Relaxed structures from a DFT study of SiH4 adsorbed on bare Pt(111)

They can include metastable forms and reference structures, such as a clean host or a free molecule. Learned potentials proposed many of the starting structures, and made any amorphous part.

A slab (H4Pt64Si), relaxed in r2SCAN+rVV10 with the first 32 atoms held:
69
Lattice="11.1024 0 0 -5.5512 9.615 0 0 0 24" pbc="T T F"
Pt 0 1.603 5
Pt 2.776 1.603 5
Pt 5.551 1.603 5
Pt 8.327 1.603 5
Pt -1.388 4.006 5
Pt 1.388 4.006 5
Pt 4.163 4.006 5
Pt 6.939 4.006 5
Pt -2.776 6.41 5
Pt 0 6.41 5
Pt 2.776 6.41 5
Pt 5.551 6.41 5
Pt -4.163 8.814 5
Pt -1.388 8.814 5
Pt 1.388 8.814 5
Pt 4.163 8.814 5
Pt 1.388 0.801 7.266
Pt 4.163 0.801 7.266
Pt 6.939 0.801 7.266
Pt 9.715 0.801 7.266
Pt 0 3.205 7.266
Pt 2.776 3.205 7.266
Pt 5.551 3.205 7.266
Pt 8.327 3.205 7.266
Pt -1.388 5.609 7.266
Pt 1.388 5.609 7.266
Pt 4.163 5.609 7.266
Pt 6.939 5.609 7.266
Pt -2.776 8.012 7.266
Pt 0 8.012 7.266
Pt 2.776 8.012 7.266
Pt 5.551 8.012 7.266
Pt 2.776 -0.001 9.489
Pt 1.387 2.404 9.489
Pt 4.164 2.404 9.489
Pt 6.943 2.394 9.499
Pt 9.71 2.394 9.499
Pt -2.776 4.807 9.497
Pt 0.006 4.816 9.499
Pt 2.776 4.845 9.528
Pt 5.545 4.816 9.499
Pt -1.377 7.212 9.499
Pt 6.928 7.212 9.499
Pt 0.033 9.596 9.528
Pt 5.518 9.596 9.528
Pt 1.415 7.226 9.607
Pt 4.137 7.227 9.608
Pt 2.776 9.584 9.607
Pt 2.776 1.603 11.796
Pt 0.032 1.655 11.78
Pt 5.52 1.655 11.78
Pt 8.327 1.657 11.783
Pt -1.396 4.011 11.785
Pt 1.359 3.953 11.78
Pt 4.193 3.952 11.78
Pt 6.948 4.011 11.785
Pt -2.776 6.4 11.785
Pt -0.048 6.382 11.784
Pt 5.599 6.382 11.784
Pt -4.102 8.815 11.78
Pt -1.449 8.815 11.78
Pt 2.775 6.233 11.995
Pt 1.234 8.902 11.994
Pt 4.318 8.902 11.995
H 2.776 5.543 13.397
Si 2.776 8.013 13.417
H 0.638 9.246 13.397
H 4.913 9.245 13.398
H 2.776 8.013 14.895

A slab (H4Pt64Si), relaxed in r2SCAN+rVV10 with the first 32 atoms held:
69
Lattice="11.1024 0 0 -5.5512 9.615 0 0 0 24" pbc="T T F"
Pt 0 1.6 5
Pt 2.78 1.6 5
Pt 5.55 1.6 5
Pt 8.33 1.6 5
Pt -1.39 4.01 5
Pt 1.39 4.01 5
Pt 4.16 4.01 5
Pt 6.94 4.01 5
Pt -2.78 6.41 5
Pt 0 6.41 5
Pt 2.78 6.41 5
Pt 5.55 6.41 5
Pt -4.16 8.81 5
Pt -1.39 8.81 5
Pt 1.39 8.81 5
Pt 4.16 8.81 5
Pt 1.39 0.8 7.27
Pt 4.16 0.8 7.27
Pt 6.94 0.8 7.27
Pt 9.72 0.8 7.27
Pt 0 3.2 7.27
Pt 2.78 3.2 7.27
Pt 5.55 3.2 7.27
Pt 8.33 3.2 7.27
Pt -1.39 5.61 7.27
Pt 1.39 5.61 7.27
Pt 4.16 5.61 7.27
Pt 6.94 5.61 7.27
Pt -2.78 8.01 7.27
Pt 0 8.01 7.27
Pt 2.78 8.01 7.27
Pt 5.55 8.01 7.27
Pt 0.008 0.01 9.501
Pt 8.319 0.012 9.503
Pt -1.388 2.416 9.494
Pt 1.423 2.397 9.538
Pt 6.908 2.398 9.533
Pt -2.772 4.833 9.512
Pt 0.007 4.814 9.493
Pt 2.784 4.805 9.504
Pt 5.55 4.804 9.501
Pt -4.149 7.221 9.516
Pt -1.391 7.248 9.534
Pt 1.387 7.228 9.5
Pt 4.169 7.218 9.504
Pt 2.791 0.025 9.585
Pt 5.526 0.019 9.604
Pt 4.164 2.377 9.616
Pt -0.048 1.627 11.785
Pt 8.39 1.625 11.783
Pt -1.375 4.026 11.796
Pt 1.367 4.073 11.789
Pt 4.172 4.079 11.787
Pt 6.981 4.078 11.783
Pt 0.048 6.392 11.778
Pt 2.791 6.433 11.792
Pt 5.546 6.432 11.791
Pt -4.223 8.816 11.775
Pt 1.448 8.803 11.793
Pt 4.167 8.825 11.792
Pt -2.784 6.382 11.876
Pt -1.356 8.704 11.947
Pt 2.648 1.7 12.012
Pt 5.699 1.699 12.008
H -2.131 7.544 12.995
Si 4.182 0.776 13.448
H 2.027 2.012 13.411
H 6.306 2.089 13.396
H 4.169 0.788 14.927

A slab (H4Pt64Si), relaxed in rev-vdW-DF2 with the first 32 atoms held:
69
Lattice="11.1835 0 0 -5.5917 9.6852 0 0 0 24.1752" pbc="T T F"
Pt 0 1.615 5.037
Pt 2.796 1.615 5.037
Pt 5.591 1.615 5.037
Pt 8.388 1.615 5.037
Pt -1.398 4.035 5.037
Pt 1.398 4.035 5.037
Pt 4.193 4.035 5.037
Pt 6.99 4.035 5.037
Pt -2.796 6.457 5.037
Pt 0 6.457 5.037
Pt 2.796 6.457 5.037
Pt 5.592 6.457 5.037
Pt -4.193 8.878 5.037
Pt -1.398 8.878 5.037
Pt 1.398 8.878 5.037
Pt 4.193 8.878 5.037
Pt 1.398 0.807 7.319
Pt 4.193 0.807 7.319
Pt 6.99 0.807 7.319
Pt 9.786 0.807 7.319
Pt 0 3.228 7.319
Pt 2.796 3.228 7.319
Pt 5.592 3.228 7.319
Pt 8.388 3.228 7.319
Pt -1.398 5.65 7.319
Pt 1.398 5.65 7.319
Pt 4.193 5.65 7.319
Pt 6.99 5.65 7.319
Pt -2.796 8.07 7.319
Pt 0 8.07 7.319
Pt 2.796 8.07 7.319
Pt 5.592 8.07 7.319
Pt -1.395 2.425 9.562
Pt 1.409 2.426 9.585
Pt 4.194 2.413 9.586
Pt 6.98 2.415 9.577
Pt 5.593 4.843 9.569
Pt -2.791 4.856 9.589
Pt 0.003 4.855 9.604
Pt 2.79 4.855 9.597
Pt -4.18 7.26 9.588
Pt -1.389 7.269 9.627
Pt 1.389 7.258 9.62
Pt 4.181 7.26 9.596
Pt -2.784 9.68 9.602
Pt -0.003 9.673 9.613
Pt 2.794 9.68 9.577
Pt 5.587 9.677 9.572
Pt -0.001 1.615 11.873
Pt 2.759 1.643 11.922
Pt 8.395 1.637 11.873
Pt 5.634 1.655 11.923
Pt -1.416 3.988 11.868
Pt 1.403 3.982 11.923
Pt 4.218 4.039 11.866
Pt 6.986 4.021 11.883
Pt 5.595 6.445 11.878
Pt -4.237 8.882 11.867
Pt 1.42 8.933 11.9
Pt 4.233 8.907 11.919
Pt -2.881 6.405 11.966
Pt 0.015 6.424 11.995
Pt 2.853 6.43 11.967
Pt -1.402 8.921 11.999
H 2.819 8.107 12.81
H 4.18 0.891 12.853
H 1.428 5.587 12.866
Si -1.466 7.232 13.56
H -1.476 7.227 15.055

A slab (H4Pt64Si), relaxed in vdW-DF2 with the first 32 atoms held:
69
Lattice="11.6431 0 0 -5.8215 10.0832 0 0 0 25.1688" pbc="T T F"
Pt 0 1.681 5.244
Pt 2.911 1.681 5.244
Pt 5.821 1.681 5.244
Pt 8.732 1.681 5.244
Pt -1.456 4.201 5.244
Pt 1.456 4.201 5.244
Pt 4.366 4.201 5.244
Pt 7.277 4.201 5.244
Pt -2.911 6.722 5.244
Pt 0 6.722 5.244
Pt 2.911 6.722 5.244
Pt 5.821 6.722 5.244
Pt -4.366 9.243 5.244
Pt -1.456 9.243 5.244
Pt 1.456 9.243 5.244
Pt 4.366 9.243 5.244
Pt 1.456 0.84 7.62
Pt 4.366 0.84 7.62
Pt 7.277 0.84 7.62
Pt 10.188 0.84 7.62
Pt 0 3.361 7.62
Pt 2.911 3.361 7.62
Pt 5.821 3.361 7.62
Pt 8.732 3.361 7.62
Pt -1.456 5.882 7.62
Pt 1.456 5.882 7.62
Pt 4.366 5.882 7.62
Pt 7.277 5.882 7.62
Pt -2.911 8.402 7.62
Pt 0 8.402 7.62
Pt 2.911 8.402 7.62
Pt 5.821 8.402 7.62
Pt -1.45 2.529 9.941
Pt 1.473 2.529 9.977
Pt 4.365 2.506 9.977
Pt 7.262 2.513 9.963
Pt 5.826 5.045 9.95
Pt -2.9 5.07 9.985
Pt 0.004 5.067 10.005
Pt 2.899 5.059 9.99
Pt -4.337 7.558 9.983
Pt -1.44 7.571 10.034
Pt 1.436 7.553 10.025
Pt 4.349 7.556 9.988
Pt -2.887 10.071 10.005
Pt -0.01 10.061 10.02
Pt 2.905 10.072 9.96
Pt 5.819 10.071 9.954
Pt -1.476 4.134 12.35
Pt 4.405 4.21 12.344
Pt 0.001 1.68 12.363
Pt 2.862 1.715 12.428
Pt 5.88 1.733 12.43
Pt 8.741 1.713 12.359
Pt 1.458 4.132 12.431
Pt 7.28 4.188 12.375
Pt 5.833 6.709 12.367
Pt -4.425 9.251 12.35
Pt 1.483 9.322 12.387
Pt 4.419 9.284 12.421
Pt -3.016 6.66 12.527
Pt 2.988 6.683 12.477
Pt 0.003 6.683 12.552
Pt -1.457 9.284 12.564
H 2.936 8.454 13.211
H 4.344 0.96 13.28
H 1.496 5.799 13.296
Si -1.536 7.523 14.089
H -1.551 7.512 15.574

A slab (H4Pt64Si), relaxed in RPBE with the first 32 atoms held:
69
Lattice="11.2922 0 0 -5.6461 9.7794 0 0 0 24.4104" pbc="T T F"
Pt 0 1.63 5.085
Pt 2.824 1.63 5.085
Pt 5.646 1.63 5.085
Pt 8.469 1.63 5.085
Pt -1.412 4.074 5.085
Pt 1.412 4.074 5.085
Pt 4.234 4.074 5.085
Pt 7.058 4.074 5.085
Pt -2.824 6.52 5.085
Pt 0 6.52 5.085
Pt 2.823 6.52 5.085
Pt 5.646 6.52 5.085
Pt -4.234 8.965 5.085
Pt -1.412 8.965 5.085
Pt 1.412 8.965 5.085
Pt 4.234 8.965 5.085
Pt 1.412 0.815 7.39
Pt 4.234 0.815 7.39
Pt 7.058 0.815 7.39
Pt 9.881 0.815 7.39
Pt 0 3.26 7.39
Pt 2.823 3.26 7.39
Pt 5.646 3.26 7.39
Pt 8.469 3.26 7.39
Pt -1.412 5.705 7.39
Pt 1.412 5.705 7.39
Pt 4.234 5.705 7.39
Pt 7.058 5.705 7.39
Pt -2.824 8.149 7.39
Pt 0 8.149 7.39
Pt 2.823 8.149 7.39
Pt 5.646 8.149 7.39
Pt -1.408 2.45 9.652
Pt 4.235 2.437 9.677
Pt 7.047 2.438 9.668
Pt 1.425 2.451 9.677
Pt -2.817 4.906 9.682
Pt 0.003 4.904 9.697
Pt 2.817 4.904 9.688
Pt 5.648 4.891 9.659
Pt -4.217 7.33 9.681
Pt -1.4 7.341 9.722
Pt 1.4 7.328 9.713
Pt 4.221 7.33 9.687
Pt -2.809 9.772 9.696
Pt -0.003 9.764 9.709
Pt 2.82 9.773 9.667
Pt 5.642 9.77 9.662
Pt 0 1.63 11.986
Pt 2.788 1.66 12.041
Pt 5.688 1.671 12.042
Pt 8.476 1.655 11.987
Pt -1.431 4.022 11.982
Pt 1.418 4.021 12.042
Pt 4.262 4.081 11.98
Pt 7.054 4.06 11.996
Pt 5.651 6.506 11.992
Pt -4.283 8.969 11.981
Pt 1.441 9.023 12.019
Pt 4.274 8.993 12.038
Pt -2.91 6.467 12.097
Pt 0.015 6.484 12.131
Pt 2.88 6.493 12.091
Pt -1.414 9.01 12.135
H 4.221 0.905 12.949
H 2.849 8.185 12.904
H 1.445 5.64 12.965
Si -1.482 7.302 13.687
H -1.495 7.296 15.186
